Relaxed crystal structures

GeSi15 (P1), relaxed in HSE06:
{"group": "P1", "cell": {"a": 8.622, "b": 9.444, "c": 9.445, "alpha": 70.53, "beta": 68.59, "gamma": 68.58}, "sites": [["Ge", "1a", 0, 0, 0], ["Ge", "1a", 0.251, 0.3143, 0.8116], ["Si", "1a", 0.0007, 0.7514, 0.7486], ["Si", "1a", 0.0009, 0.0016, 0.7453], ["Si", "1a", 0.0008, 0.7504, 0.4993], ["Si", "1a", 0.25, 0.0634, 0.3111], ["Si", "1a", 0.2501, 0.3133, 0.5583], ["Si", "1a", 0.2514, 0.063, 0.5602], ["Si", "1a", 0.2507, 0.5632, 0.0624], ["Si", "1a", 0.2514, 0.5678, 0.8114], ["Si", "1a", 0.251, 0.8129, 0.3128], ["Si", "1a", 0.2544, 0.8107, 0.0635], ["Si", "1a", 0.5004, 0.1253, 0.1252], ["Si", "1a", 0.5004, 0.3756, 0.1238], ["Si", "1a", 0.5002, 0.625, 0.3754], ["Si", "1a", 0.5001, 0.3759, 0.3735], ["Si", "1a", 0.5009, 0.8765, 0.6246], ["Si", "1a", 0.5018, 0.6268, 0.6241], ["Si", "1a", 0.5018, 0.875, 0.8746], ["Si", "1a", 0.5043, 0.1232, 0.8754], ["Si", "1a", 0.7467, 0.9364, 0.1907], ["Si", "1a", 0.7495, 0.4393, 0.9368], ["Si", "1a", 0.7494, 0.1889, 0.437], ["Si", "1a", 0.7492, 0.6875, 0.1875], ["Si", "1a", 0.7506, 0.9383, 0.438], ["Si", "1a", 0.7506, 0.1889, 0.6861], ["Si", "1a", 0.7508, 0.4385, 0.6869], ["Si", "1a", 0.7513, 0.6884, 0.9366], ["Si", "1a", 0.9968, 0.2535, 0.0023], ["Si", "1a", 0.9993, 0.2516, 0.2509], ["Si", "1a", 1, 0.5013, 0.4986], ["Si", "1a", 0.9999, 0.5016, 0.2492]]}

BaAg2GeTe4 (I222), relaxed in HSE06:
{"group": "I222", "cell": {"a": 7.504, "b": 7.993, "c": 8.876}, "sites": [["Ag", "4i", 0, 0, 0.3112], ["Ba", "2b", 0.5, 0, 0], ["Ge", "2d", 0, 0.5, 0], ["Te", "8k", 0.1985, 0.3107, 0.1664]]}

HoOsGeH (P4/nmm), relaxed in HSE06:
{"group": "P4/nmm", "origin": 2, "cell": {"a": 4.09, "c": 7.121}, "sites": [["Ho", "2c", 0.25, 0.25, 0.3396], ["Os", "2a", 0.75, 0.25, 0], ["Ge", "2c", 0.25, 0.25, 0.8093], ["H", "2b", 0.75, 0.25, 0.5]]}
